Relaxed structures: Pm-3m LaB6(111) on Pbcn W2C(101)

4 cells of LaB6(111) on 3 of W2C(101), with [10-1] along [010]; the film is strained by +3.5% and +3.4% in the plane and −2.1% along its normal. The learned potential PET-MAD placed the film on the substrate, for up to three pairs of terminations. DFT then relaxed up to 6 Å on each side of the interface, with the rest of the substrate held and the rest of the film rigid, and the same atoms of each slab alone.

The interface (120 B, 42 C, 20 La and 84 W atoms), relaxed in r2SCAN+rVV10:
266
Lattice="6.063 0 0 0 21.0244 0 0 0 38.4" pbc="T T F"
C 2.151 1.391 7.685
C 2.151 8.399 7.685
C 2.151 15.407 7.685
C 0.673 4.933 7.836
C 0.673 11.941 7.836
C 0.673 18.95 7.836
W 0.808 2.894 7.899
W 0.808 9.902 7.899
W 0.808 16.91 7.899
W 0.758 6.919 8.238
W 0.758 13.927 8.238
W 0.758 20.935 8.238
W 3.597 0.171 8.392
W 3.597 7.179 8.392
W 3.597 14.187 8.392
W 2.331 4.923 9.295
W 2.331 11.931 9.295
W 2.331 18.939 9.295
W 5.308 4.829 9.424
W 5.308 11.837 9.424
W 5.308 18.845 9.424
C 3.792 3.446 9.494
C 3.792 10.454 9.494
C 3.792 17.462 9.494
C 5.316 6.939 9.625
C 5.316 13.947 9.625
C 5.316 20.955 9.625
W 2.308 2.037 9.839
W 5.318 2.058 9.808
W 2.308 9.045 9.839
W 5.318 9.066 9.808
W 2.308 16.053 9.839
W 5.318 16.075 9.808
W 0.769 6.781 11.103
W 3.797 6.783 11.055
W 0.769 13.789 11.103
W 3.797 13.791 11.055
W 0.769 20.797 11.103
W 3.797 20.799 11.055
C 0.747 1.851 11.334
C 2.289 5.332 11.344
C 0.747 8.859 11.334
C 2.289 12.34 11.344
C 0.747 15.867 11.334
C 2.289 19.348 11.344
W 0.733 3.931 11.608
W 0.733 10.939 11.608
W 0.733 17.947 11.608
W 3.775 3.883 11.675
W 3.775 10.891 11.675
W 3.775 17.899 11.675
W 2.287 1.732 12.793
W 5.318 1.69 12.841
W 2.287 8.741 12.793
W 5.318 8.698 12.841
W 2.287 15.749 12.793
W 5.318 15.706 12.841
C 3.766 0.271 13.1
C 5.329 3.775 13.1
C 3.766 7.279 13.1
C 5.329 10.784 13.1
C 3.766 14.287 13.1
C 5.329 17.792 13.1
W 2.287 5.818 13.406
W 5.318 5.861 13.359
W 2.287 12.826 13.406
W 5.318 12.869 13.359
W 2.287 19.834 13.406
W 5.318 19.877 13.359
W 3.785 10.643 14.517
W 0.727 3.615 14.603
W 3.796 3.636 14.553
W 0.739 10.597 14.569
W 0.754 17.636 14.577
W 3.794 17.643 14.551
C 2.293 2.158 14.802
C 2.293 9.164 14.793
C 0.764 12.692 14.821
C 2.294 16.203 14.82
C 0.73 5.707 14.862
C 0.745 19.716 14.875
W 0.712 0.761 15.138
W 0.757 14.775 15.059
W 3.785 14.752 15.13
W 3.808 0.727 15.199
W 3.799 7.737 15.203
W 0.692 7.802 15.156
W 5.351 12.529 16.246
W 2.276 5.597 16.327
W 2.276 12.565 16.311
W 2.312 19.562 16.344
W 5.353 5.536 16.412
W 5.367 19.53 16.402
C 3.806 11.142 16.55
C 5.306 14.627 16.538
C 3.782 4.154 16.601
C 3.825 18.083 16.592
C 5.318 0.58 16.711
W 2.228 2.712 16.782
C 5.303 7.628 16.762
W 2.281 9.692 16.795
W 5.458 16.703 16.809
W 2.202 16.691 16.855
W 5.268 2.68 16.988
W 5.349 9.743 16.952
W 0.798 14.413 17.87
W 3.689 14.435 17.872
W 3.739 0.331 18.111
W 0.87 0.412 18.053
W 0.761 7.5 18.221
W 3.901 7.401 18.328
C 0.697 2.53 18.425
C 2.274 6.076 18.408
C 0.803 9.567 18.394
W 0.715 4.635 18.487
W 0.717 18.448 18.514
C 2.315 19.831 18.535
W 3.709 4.654 18.645
W 0.749 11.621 18.551
W 3.931 11.81 18.572
C 2.256 13.065 18.583
C 0.585 16.317 18.643
W 3.823 18.316 18.619
W 2.567 2.355 19.291
W 2.71 9.671 19.292
W 2.594 16.166 19.462
B 4.586 6.026 20.28
B 0.373 6.088 20.314
B 5.458 7.57 20.26
B 0.339 16.704 20.273
B 2.413 12.771 20.363
B 5.469 18.245 20.406
B 4.523 16.792 20.478
B 3.339 0.716 20.706
B 1.576 11.205 20.692
B 3.332 11.307 20.715
B 1.601 0.732 20.783
La 5.511 2.699 20.99
La 5.408 13.606 21
B 2.408 2.106 21.275
La 2.355 8.02 21.303
B 2.422 14.302 21.313
La 2.388 19.049 21.253
B 2.496 3.762 21.408
B 1.53 5.304 21.386
B 3.399 5.279 21.378
B 5.451 8.937 21.432
B 1.484 15.906 21.445
B 0.298 10.487 21.54
B 4.588 10.504 21.529
B 3.415 15.938 21.527
B 5.481 19.517 21.523
B 0.288 0.007 21.556
B 4.602 -0.002 21.555
B 1.526 4.271 22.844
B 1.511 14.767 22.824
B 3.321 14.755 22.842
B 3.378 4.271 22.872
B 2.466 5.78 22.915
B 4.569 9.421 22.945
B 2.395 16.315 22.947
B 5.473 0.499 23.027
B 0.28 9.415 22.96
B 5.469 10.978 22.982
B 0.296 19.988 23.009
B 4.582 19.992 23.005
La 5.46 6.471 23.283
La 5.465 17.042 23.306
La 2.431 11.679 23.374
La 2.467 1.119 23.569
B 0.316 3.519 23.814
B 4.579 3.518 23.824
B 5.462 12.449 23.84
B 0.296 14.015 23.792
B 4.548 14.014 23.81
B 5.478 1.957 23.87
B 2.443 7.181 23.885
B 1.532 8.735 23.887
B 3.326 8.74 23.877
B 2.426 17.718 23.882
B 1.536 19.268 23.912
B 3.339 19.264 23.905
B 0.318 2.493 25.28
B 4.575 2.49 25.282
B 5.479 4.045 25.27
B 1.548 7.704 25.317
B 3.331 7.713 25.319
B 2.438 9.275 25.312
B 0.309 12.994 25.263
B 4.567 12.99 25.27
B 5.467 14.552 25.256
B 1.548 18.227 25.328
B 3.331 18.223 25.32
B 2.44 19.782 25.339
La 2.438 4.739 25.763
La 5.469 9.995 25.763
La 2.438 15.252 25.763
La 5.469 20.508 25.763
B 2.438 0.219 26.208
B 1.536 1.737 26.216
B 3.346 1.734 26.215
B 5.469 5.475 26.208
B 0.314 6.99 26.215
B 4.567 6.993 26.216
B 2.438 10.731 26.208
B 1.536 12.249 26.216
B 3.346 12.246 26.215
B 5.469 15.987 26.208
B 0.314 17.502 26.215
B 4.567 17.505 26.216
B 1.539 0.716 27.66
B 3.338 0.714 27.66
B 2.44 2.27 27.653
B 0.307 5.971 27.66
B 4.571 5.972 27.66
B 5.471 7.526 27.653
B 1.539 11.228 27.66
B 3.338 11.227 27.66
B 2.44 12.782 27.653
B 0.307 16.483 27.66
B 4.571 16.484 27.66
B 5.471 18.038 27.653
La 5.47 2.992 28.025
La 2.438 8.248 28.025
La 5.47 13.505 28.025
La 2.438 18.761 28.025
B 2.44 3.712 28.597
B 1.555 5.245 28.602
B 3.324 5.245 28.601
B 5.471 8.968 28.597
B 0.292 10.501 28.601
B 4.587 10.501 28.602
B 2.44 14.224 28.597
B 1.555 15.757 28.602
B 3.324 15.757 28.601
B 5.471 19.48 28.597
B 0.292 21.014 28.601
B 4.587 21.013 28.602
B 5.471 0.495 30.078
B 1.559 4.221 30.078
B 3.323 4.222 30.077
B 2.44 5.751 30.078
B 0.292 9.478 30.077
B 4.591 9.477 30.078
B 5.471 11.007 30.078
B 1.559 14.733 30.078
B 3.323 14.734 30.077
B 2.44 16.263 30.078
B 0.292 19.99 30.077
B 4.591 19.989 30.078
La 2.43 1.241 30.35
La 5.461 6.497 30.35
La 2.43 11.754 30.35
La 5.461 17.01 30.35
B 5.47 2.034 30.736
B 0.227 3.447 30.737
B 4.658 3.454 30.735
B 2.439 7.29 30.736
B 1.626 8.71 30.735
B 3.259 8.703 30.737
B 5.47 12.546 30.736
B 0.227 13.96 30.737
B 4.658 13.966 30.735
B 2.439 17.803 30.736
B 1.626 19.222 30.735
B 3.259 19.216 30.737

The strained slab of Pm-3m LaB6(111) alone (120 B and 20 La atoms), relaxed in r2SCAN+rVV10:
140
Lattice="6.063 0 0 0 21.0244 0 0 0 23.04" pbc="T T F"
B 1.613 0.745 6.541
B 3.251 0.745 6.54
B 2.431 2.166 6.545
B 0.219 6.001 6.54
B 4.645 6.001 6.541
B 5.463 7.422 6.545
B 1.613 11.257 6.541
B 3.251 11.257 6.54
B 2.431 12.678 6.546
B 0.219 16.514 6.54
B 4.645 16.513 6.541
B 5.463 17.934 6.545
La 5.462 2.981 6.938
La 2.431 8.236 6.938
La 5.462 13.493 6.938
La 2.431 18.748 6.938
B 2.431 3.695 7.228
B 1.544 5.238 7.222
B 3.319 5.237 7.223
B 5.463 8.951 7.228
B 0.288 10.493 7.223
B 4.576 10.494 7.222
B 2.432 14.207 7.228
B 1.544 15.75 7.222
B 3.319 15.75 7.223
B 5.463 19.463 7.228
B 0.288 21.006 7.223
B 4.576 21.006 7.222
B 5.463 0.504 8.685
B 1.535 4.21 8.685
B 3.327 4.209 8.686
B 2.432 5.76 8.685
B 0.296 9.465 8.685
B 4.567 9.466 8.685
B 5.463 11.017 8.685
B 1.535 14.722 8.685
B 3.327 14.721 8.686
B 2.432 16.273 8.685
B 0.296 19.977 8.686
B 4.567 19.978 8.685
La 2.439 1.214 9.27
La 5.471 6.47 9.27
La 2.438 11.725 9.27
La 5.47 16.981 9.27
B 5.464 1.934 9.617
B 0.3 3.495 9.619
B 4.563 3.495 9.619
B 2.433 7.19 9.617
B 1.532 8.752 9.619
B 3.331 8.752 9.619
B 5.464 12.446 9.617
B 0.3 14.008 9.619
B 4.563 14.008 9.619
B 2.433 17.702 9.617
B 1.532 19.264 9.619
B 3.331 19.264 9.619
B 0.298 2.454 11.06
B 4.567 2.454 11.06
B 5.462 4.016 11.064
B 1.536 7.71 11.06
B 3.329 7.711 11.06
B 2.431 9.272 11.064
B 0.298 12.967 11.06
B 4.567 12.966 11.06
B 5.462 14.528 11.064
B 1.536 18.222 11.06
B 3.329 18.223 11.06
B 2.431 19.784 11.064
La 2.431 4.727 11.534
La 5.462 9.983 11.534
La 2.431 15.239 11.534
La 5.462 20.495 11.534
B 2.43 0.206 11.98
B 1.528 1.724 11.988
B 3.339 1.722 11.987
B 5.462 5.462 11.98
B 0.307 6.978 11.987
B 4.56 6.98 11.988
B 2.43 10.719 11.98
B 1.528 12.236 11.988
B 3.339 12.234 11.987
B 5.462 15.975 11.98
B 0.307 17.49 11.987
B 4.56 17.492 11.988
B 1.532 0.704 13.432
B 3.331 0.702 13.432
B 2.432 2.258 13.425
B 0.3 5.958 13.432
B 4.563 5.96 13.432
B 5.464 7.514 13.425
B 1.532 11.216 13.432
B 3.331 11.214 13.432
B 2.432 12.77 13.425
B 0.3 16.47 13.432
B 4.563 16.472 13.432
B 5.464 18.026 13.425
La 5.462 2.98 13.797
La 2.431 8.236 13.797
La 5.462 13.492 13.797
La 2.431 18.748 13.797
B 2.433 3.7 14.368
B 1.548 5.233 14.374
B 3.317 5.233 14.372
B 5.464 8.956 14.368
B 0.285 10.489 14.372
B 4.58 10.489 14.374
B 2.433 14.212 14.368
B 1.548 15.745 14.374
B 3.317 15.745 14.372
B 5.464 19.468 14.368
B 0.285 21.001 14.372
B 4.58 21.001 14.374
B 5.464 0.482 15.849
B 1.552 4.208 15.849
B 3.316 4.21 15.849
B 2.433 5.738 15.849
B 0.284 9.466 15.849
B 4.583 9.465 15.849
B 5.464 10.995 15.849
B 1.552 14.721 15.849
B 3.316 14.722 15.849
B 2.433 16.251 15.849
B 0.284 19.978 15.849
B 4.583 19.977 15.849
La 2.422 1.229 16.122
La 5.454 6.485 16.122
La 2.422 11.741 16.122
La 5.454 16.997 16.122
B 5.463 2.022 16.508
B 0.22 3.435 16.508
B 4.651 3.441 16.507
B 2.431 7.278 16.508
B 1.619 8.697 16.507
B 3.251 8.691 16.508
B 5.463 12.534 16.508
B 0.22 13.947 16.508
B 4.651 13.953 16.507
B 2.431 17.79 16.508
B 1.619 19.209 16.507
B 3.251 19.203 16.508

The interface (120 B, 42 C, 20 La and 84 W atoms), relaxed in r2SCAN+rVV10:
266
Lattice="6.063 0 0 0 21.0244 0 0 0 35.84" pbc="T T F"
C 2.153 1.504 6.574
C 2.153 8.512 6.574
C 2.153 15.521 6.574
W 3.8 2.775 6.721
W 3.8 9.783 6.721
W 3.8 16.791 6.721
W 0.66 2.984 6.801
C 0.709 5.002 6.795
W 0.66 9.992 6.801
C 0.709 12.01 6.795
W 0.66 17.001 6.801
C 0.709 19.018 6.795
W 0.856 6.998 7.232
W 0.856 14.007 7.232
W 0.856 21.015 7.232
W 3.634 0.186 7.348
W 3.634 7.194 7.348
W 3.634 14.202 7.348
W 2.312 4.924 8.218
W 2.312 11.932 8.218
W 2.312 18.94 8.218
W 5.313 4.869 8.358
W 5.313 11.877 8.358
W 5.313 18.885 8.358
C 3.771 3.426 8.613
C 5.327 6.933 8.593
C 3.771 10.434 8.613
C 5.327 13.941 8.593
C 3.771 17.442 8.613
C 5.327 20.949 8.593
W 5.353 2.012 8.847
W 5.353 9.02 8.847
W 5.353 16.028 8.847
W 2.248 1.967 8.894
W 2.248 8.975 8.894
W 2.248 15.983 8.894
W 3.778 6.793 10.048
W 3.778 13.801 10.048
W 3.778 20.809 10.048
W 0.76 6.766 10.087
W 0.76 13.774 10.087
W 0.76 20.782 10.087
C 2.295 5.332 10.314
C 2.295 12.34 10.314
C 2.295 19.348 10.314
C 0.743 1.848 10.378
C 0.743 8.856 10.378
C 0.743 15.864 10.378
W 0.746 3.945 10.604
W 0.746 10.954 10.604
W 0.746 17.962 10.604
W 3.785 3.887 10.651
W 3.785 10.895 10.651
W 3.785 17.904 10.651
W 2.287 1.732 11.791
W 5.318 1.69 11.838
W 2.287 8.741 11.791
W 5.318 8.698 11.838
W 2.287 15.749 11.791
W 5.318 15.706 11.838
C 3.766 0.271 12.097
C 5.329 3.775 12.097
C 3.766 7.279 12.097
C 5.329 10.784 12.097
C 3.766 14.287 12.097
C 5.329 17.792 12.097
W 2.287 5.818 12.404
W 5.318 5.861 12.356
W 2.287 12.826 12.404
W 5.318 12.869 12.356
W 2.287 19.834 12.404
W 5.318 19.877 12.356
W 3.764 10.659 13.524
W 3.784 17.639 13.495
W 0.737 3.597 13.607
W 3.78 3.65 13.588
W 0.727 10.608 13.583
W 0.752 17.617 13.569
C 0.726 12.701 13.819
C 0.743 19.723 13.812
C 2.289 2.207 13.931
C 0.767 5.686 13.867
C 2.284 9.199 13.883
C 2.283 16.205 13.853
W 0.742 0.799 14.111
W 3.789 7.747 14.13
W 0.736 7.777 14.077
W 3.749 14.722 14.141
W 0.743 14.787 14.08
W 3.789 0.741 14.16
W 2.345 19.586 15.18
W 5.278 12.536 15.284
W 2.252 12.617 15.26
W 5.344 19.577 15.287
W 2.321 5.603 15.376
W 5.374 5.553 15.381
C 5.296 14.638 15.537
C 3.835 18.104 15.5
C 5.313 0.622 15.629
C 3.792 4.101 15.647
C 5.338 7.615 15.613
C 3.754 11.129 15.562
W 5.316 9.688 15.807
W 5.413 16.724 15.814
W 2.303 9.66 15.927
W 2.343 16.625 15.902
W 5.374 2.704 15.983
W 2.257 2.652 16.088
W 0.87 0.382 16.945
W 3.688 7.449 16.942
W 0.707 14.476 16.943
W 3.717 14.509 16.884
W 3.759 0.428 17.034
W 0.879 7.556 17.016
C 0.689 9.578 17.303
W 0.862 18.491 17.282
C 2.321 20.038 17.302
C 2.18 13.104 17.385
W 0.763 4.525 17.475
W 0.61 11.609 17.496
W 3.686 11.754 17.509
C 0.793 16.43 17.465
W 3.71 18.539 17.466
W 4.08 4.715 17.603
C 0.646 2.34 17.727
C 2.287 5.938 17.661
B 5.397 2.691 18.733
B 5.414 13.279 18.842
B 0.31 1.106 19.047
B 1.414 6.527 19.018
B 3.278 6.47 19.006
B 2.412 8.008 18.996
B 1.327 16.858 19.027
B 4.625 1.036 19.056
B 3.224 16.878 19.073
B 2.248 18.344 19.193
B 4.808 11.629 19.299
La 5.5 8.897 19.541
B 0.315 11.839 19.584
La 2.469 3.036 19.682
B 5.394 4.11 19.782
La 2.331 13.918 19.806
La 5.499 19.338 19.817
B 0.285 5.632 19.935
B 4.449 5.613 19.949
B 3.336 0.338 20.021
B 1.552 0.381 20.046
B 2.458 9.376 20.016
B 3.369 10.938 20.008
B 5.37 14.656 19.954
B 4.46 16.171 20.044
B 1.618 10.987 20.108
B 0.185 16.174 20.076
B 2.398 19.804 20.109
B 5.424 6.145 21.348
B 0.257 4.553 21.356
B 4.543 4.557 21.398
B 2.446 0.87 21.527
B 3.372 9.842 21.46
B 1.587 9.862 21.49
B 2.517 11.4 21.543
B 0.22 15.101 21.486
B 4.501 15.095 21.485
B 5.379 16.661 21.513
B 3.307 20.347 21.524
B 1.512 20.397 21.537
La 2.417 6.845 21.842
La 5.447 1.607 21.862
La 2.384 17.36 21.915
La 5.436 12.154 22.019
B 1.506 3.863 22.335
B 5.464 7.558 22.338
B 2.423 2.314 22.405
B 3.313 3.87 22.362
B 0.322 9.124 22.381
B 4.587 9.114 22.366
B 2.431 12.834 22.444
B 1.484 14.391 22.425
B 3.285 14.396 22.431
B 5.429 18.086 22.434
B 4.537 19.64 22.446
B 0.276 19.656 22.443
B 1.506 2.849 23.82
B 3.308 2.854 23.83
B 2.4 4.412 23.804
B 0.289 8.068 23.805
B 4.558 8.076 23.804
B 5.456 9.642 23.818
B 1.51 13.352 23.857
B 3.3 13.367 23.866
B 2.394 14.916 23.86
B 0.273 18.606 23.857
B 4.547 18.61 23.864
B 5.437 20.165 23.869
La 5.44 5.111 24.302
La 2.409 10.367 24.302
La 5.44 15.623 24.302
La 2.409 20.879 24.302
B 5.44 0.59 24.747
B 2.409 5.846 24.747
B 5.44 11.102 24.747
B 2.409 16.358 24.747
B 0.285 2.105 24.754
B 4.538 2.108 24.755
B 1.507 7.364 24.755
B 3.317 7.362 24.754
B 0.285 12.618 24.754
B 4.538 12.62 24.755
B 1.507 17.876 24.755
B 3.317 17.874 24.754
B 0.278 1.086 26.199
B 4.542 1.087 26.199
B 5.442 2.642 26.192
B 1.51 6.344 26.199
B 3.309 6.342 26.199
B 2.411 7.898 26.192
B 0.278 11.598 26.199
B 4.542 11.6 26.199
B 5.442 13.154 26.192
B 1.51 16.856 26.199
B 3.309 16.854 26.199
B 2.411 18.41 26.192
La 2.409 3.364 26.564
La 5.441 8.62 26.564
La 2.409 13.876 26.564
La 5.441 19.132 26.564
B 1.526 0.36 27.141
B 3.295 0.361 27.14
B 5.442 4.083 27.136
B 0.263 5.617 27.14
B 4.558 5.617 27.141
B 2.411 9.339 27.136
B 1.526 10.873 27.141
B 3.295 10.873 27.14
B 5.442 14.596 27.136
B 0.263 16.129 27.14
B 4.558 16.129 27.141
B 2.411 19.852 27.136
B 2.411 0.866 28.616
B 0.263 4.593 28.616
B 4.562 4.592 28.616
B 5.442 6.122 28.616
B 1.53 9.848 28.616
B 3.294 9.85 28.616
B 2.411 11.378 28.616
B 0.263 15.106 28.616
B 4.562 15.105 28.616
B 5.442 16.635 28.616
B 1.53 20.361 28.616
B 3.294 20.362 28.616
La 5.432 1.613 28.889
La 2.401 6.869 28.889
La 5.432 12.125 28.889
La 2.401 17.381 28.889
B 2.41 2.406 29.275
B 1.597 3.825 29.274
B 3.23 3.819 29.276
B 5.441 7.662 29.275
B 0.198 9.075 29.276
B 4.629 9.081 29.274
B 2.41 12.918 29.275
B 1.597 14.337 29.274
B 3.23 14.331 29.276
B 5.441 18.174 29.275
B 0.198 19.587 29.276
B 4.629 19.593 29.274

The interface (120 B, 42 C, 20 La and 84 W atoms), relaxed in r2SCAN+rVV10:
266
Lattice="6.063 0 0 0 21.0244 0 0 0 38.4" pbc="T T F"
W 2.565 5.11 7.548
W 2.565 12.118 7.548
W 2.565 19.126 7.548
C 2.232 1.536 8.34
C 2.232 8.544 8.34
C 2.232 15.552 8.34
W 3.74 2.931 8.352
C 0.724 5.04 8.386
W 3.74 9.939 8.352
C 0.724 12.048 8.386
W 3.74 16.947 8.352
C 0.724 19.056 8.386
W 0.682 2.938 8.452
W 0.682 9.946 8.452
W 0.682 16.954 8.452
W 0.874 0.052 8.947
W 3.622 0.082 8.931
W 0.874 7.06 8.947
W 3.622 7.09 8.931
W 0.874 14.068 8.947
W 3.622 14.098 8.931
W 2.29 4.843 10.04
W 5.388 4.824 9.976
W 5.388 11.832 9.976
W 2.29 11.852 10.04
W 5.388 18.84 9.976
W 2.29 18.86 10.04
C 3.818 3.395 10.319
C 5.292 6.902 10.251
C 3.818 10.403 10.319
C 5.292 13.91 10.251
C 3.818 17.411 10.319
C 5.292 20.918 10.251
W 5.374 1.988 10.531
W 5.374 8.996 10.531
W 5.374 16.004 10.531
W 2.283 1.952 10.62
W 2.283 8.96 10.62
W 2.283 15.968 10.62
W 3.779 6.801 11.734
W 3.779 13.809 11.734
W 3.779 20.817 11.734
W 0.74 6.759 11.767
W 0.74 13.767 11.767
W 0.74 20.775 11.767
C 0.743 1.841 12.069
C 2.298 5.354 12.085
C 0.743 8.849 12.069
C 2.298 12.362 12.085
C 0.743 15.857 12.069
C 2.298 19.37 12.085
W 0.746 3.939 12.315
W 0.746 10.947 12.315
W 0.746 17.956 12.315
W 3.793 3.882 12.358
W 3.793 10.89 12.358
W 3.793 17.898 12.358
W 2.287 1.732 13.496
W 5.318 1.69 13.544
W 2.287 8.741 13.496
W 5.318 8.698 13.544
W 2.287 15.749 13.496
W 5.318 15.706 13.544
C 3.766 0.271 13.803
C 5.329 3.775 13.803
C 3.766 7.279 13.803
C 5.329 10.784 13.803
C 3.766 14.287 13.803
C 5.329 17.792 13.803
W 5.326 12.865 14.029
W 2.28 5.804 14.141
W 5.318 5.854 14.071
W 2.282 12.842 14.099
W 2.279 19.863 14.11
W 5.32 19.884 14.056
W 3.752 10.64 15.212
W 3.756 17.672 15.207
W 0.687 3.612 15.341
W 3.749 3.662 15.292
W 0.717 10.611 15.298
W 0.722 17.63 15.329
C 0.735 12.694 15.522
C 2.255 2.212 15.6
C 0.74 5.679 15.617
C 2.275 9.185 15.567
C 2.293 16.217 15.576
C 0.731 19.729 15.561
W 0.707 0.801 15.813
W 0.731 7.763 15.781
W 3.807 7.751 15.808
W 3.783 14.728 15.835
W 0.77 14.783 15.762
W 3.802 0.793 15.852
W 2.321 12.542 16.958
W 5.264 12.477 16.954
W 2.392 19.543 16.969
W 5.283 19.552 17.039
W 5.28 5.502 17.08
W 2.275 5.554 17.187
C 5.313 14.592 17.217
C 5.287 0.619 17.34
C 5.297 7.601 17.296
C 3.836 18.092 17.32
C 3.73 4.108 17.436
C 3.779 11.093 17.354
W 5.311 9.698 17.455
W 5.37 16.715 17.524
W 2.344 9.648 17.582
W 2.488 16.559 17.63
W 2.198 2.671 17.673
W 5.264 2.72 17.688
W 3.586 0.471 18.611
W 3.643 7.46 18.588
W 3.766 14.313 18.593
W 0.735 14.508 18.57
W 0.805 0.413 18.661
W 0.829 7.59 18.67
W 0.912 18.55 18.822
C 0.687 9.675 18.913
C 2.24 13.041 19.008
W 0.689 11.702 19.102
C 0.836 16.488 19.086
W 0.544 4.682 19.175
C 2.399 19.928 19.159
C 0.682 2.457 19.322
C 2.272 5.971 19.366
B 5.541 2.882 20.422
B 5.365 13.55 20.47
B 2.444 18.784 20.519
B 4.66 1.236 20.553
B 1.443 6.646 20.647
B 3.229 6.585 20.626
B 2.374 8.175 20.562
B 1.41 17.111 20.565
B 3.21 17.221 20.648
B 0.338 1.346 20.669
B 4.507 12.03 20.765
La 2.638 3.408 21.102
La 5.352 9.149 21.096
B 0.034 11.966 21.07
La 5.18 19.386 21.175
La 2.317 14.104 21.332
B 5.476 4.314 21.441
B 0.251 5.841 21.527
B 4.472 5.84 21.539
B 2.368 9.617 21.526
B 3.212 11.225 21.511
B 5.396 14.949 21.513
B 4.472 16.465 21.543
B 3.338 0.627 21.552
B 1.569 0.653 21.591
B 1.439 11.201 21.598
B 0.198 16.487 21.621
B 2.409 20.106 21.651
B 5.398 6.392 22.925
B 2.45 1.151 23.05
B 0.245 4.818 22.978
B 4.548 4.783 22.959
B 1.486 10.109 23.001
B 3.268 10.131 22.976
B 2.376 11.673 23.031
B 0.205 15.405 23.025
B 4.473 15.4 23.003
B 5.359 16.949 23.046
B 1.5 20.654 23.031
B 3.305 20.637 23.055
La 5.479 1.847 23.371
La 2.356 7.107 23.413
La 2.326 17.616 23.443
La 5.362 12.477 23.532
B 2.406 2.589 23.927
B 1.5 4.135 23.889
B 3.297 4.123 23.901
B 5.399 7.83 23.88
B 0.243 9.388 23.905
B 4.506 9.401 23.898
B 3.253 14.676 23.944
B 5.401 18.37 23.948
B 0.25 19.927 23.932
B 2.363 13.111 23.951
B 1.451 14.68 23.957
B 4.527 19.921 23.951
B 2.389 4.676 25.34
B 0.238 8.349 25.334
B 4.505 8.354 25.334
B 5.402 9.918 25.343
B 1.491 3.11 25.35
B 3.283 3.116 25.363
B 1.473 13.633 25.381
B 3.266 13.635 25.378
B 2.366 15.189 25.386
B 0.251 18.886 25.367
B 4.518 18.89 25.376
B 5.422 20.442 25.379
La 2.376 0.128 25.826
La 5.408 5.384 25.826
La 2.376 10.64 25.826
La 5.408 15.897 25.826
B 5.408 0.864 26.271
B 0.253 2.379 26.278
B 4.506 2.382 26.279
B 2.376 6.12 26.271
B 1.474 7.638 26.279
B 3.284 7.635 26.278
B 5.408 11.376 26.271
B 0.253 12.891 26.278
B 4.506 12.894 26.279
B 2.376 16.632 26.271
B 1.474 18.15 26.279
B 3.284 18.147 26.278
B 0.245 1.359 27.723
B 4.509 1.361 27.723
B 5.41 2.915 27.716
B 1.478 6.617 27.723
B 3.277 6.615 27.723
B 2.378 8.171 27.716
B 0.245 11.872 27.723
B 4.509 11.873 27.723
B 5.41 13.427 27.716
B 1.478 17.129 27.723
B 3.277 17.128 27.723
B 2.378 18.683 27.716
La 2.377 3.638 28.088
La 5.408 8.894 28.088
La 2.377 14.15 28.088
La 5.408 19.406 28.088
B 1.494 0.634 28.665
B 3.262 0.634 28.663
B 5.41 4.357 28.659
B 0.231 5.89 28.663
B 4.525 5.89 28.665
B 2.378 9.613 28.659
B 1.494 11.146 28.665
B 3.262 11.146 28.663
B 5.41 14.869 28.659
B 0.231 16.402 28.663
B 4.525 16.402 28.665
B 2.378 20.125 28.659
B 2.378 1.14 30.14
B 0.23 4.867 30.14
B 4.529 4.866 30.14
B 5.41 6.396 30.14
B 1.498 10.122 30.14
B 3.262 10.123 30.14
B 2.378 11.652 30.14
B 0.23 15.379 30.14
B 4.529 15.378 30.14
B 5.41 16.908 30.14
B 1.498 20.634 30.14
B 3.262 20.635 30.14
La 5.4 1.886 30.413
La 2.368 7.143 30.413
La 5.4 12.399 30.413
La 2.368 17.655 30.413
B 2.377 2.679 30.799
B 1.565 4.099 30.798
B 3.197 4.092 30.799
B 5.409 7.935 30.799
B 0.166 9.348 30.799
B 4.596 9.355 30.798
B 2.377 13.192 30.799
B 1.565 14.611 30.798
B 3.197 14.605 30.799
B 5.409 18.448 30.799
B 0.166 19.861 30.799
B 4.596 19.867 30.798
